Relaxed point defects in LaPtCu4 (F-43m)

Each is one defect in a periodic cell, named by the atoms that it adds and removes. Nearby atoms may have rearranged, and its site needn't be the most stable one. Unless it was free, the lattice is the bulk crystal's, which may come from another functional.

One interstitial He atom (Cu16HeLa4Pt4), relaxed in r2SCAN with the lattice free:
25
Lattice="0.1426 -0.174 -7.2169 7.4441 -0.3186 -7.3616 0.2853 -7.3908 -7.3909" pbc="T T T"
Cu 7.136 -7.072 -19.452
La 4.385 -7.712 -18.273
He 7.395 -6.453 -17.013
Pt 5.514 -5.555 -16.116
Cu 3.216 -6.726 -15.515
Cu 6.835 -3.21 -15.514
La 4.018 -3.892 -14.452
Cu 5.036 -6.711 -13.77
Cu 6.835 -4.953 -13.77
Pt 2.185 -5.743 -12.745
Pt 5.904 -2.168 -12.728
Cu 4.918 -4.809 -11.842
Cu 3.111 -3.02 -11.775
La 0.357 -3.983 -10.865
Cu 1.686 -6.822 -10.34
Cu 6.85 -1.5 -10.242
Cu 3.074 -4.78 -10.07
Cu 4.893 -3.036 -10.055
Pt 2.042 -2.01 -9.087
Cu 4.775 -1.107 -8.153
Cu 1.334 -4.549 -8.067
La 0.357 -7.347 -7.501
Cu 1.109 -2.838 -6.355
Cu 2.968 -1.04 -6.364
Cu 1.162 -1.114 -4.632
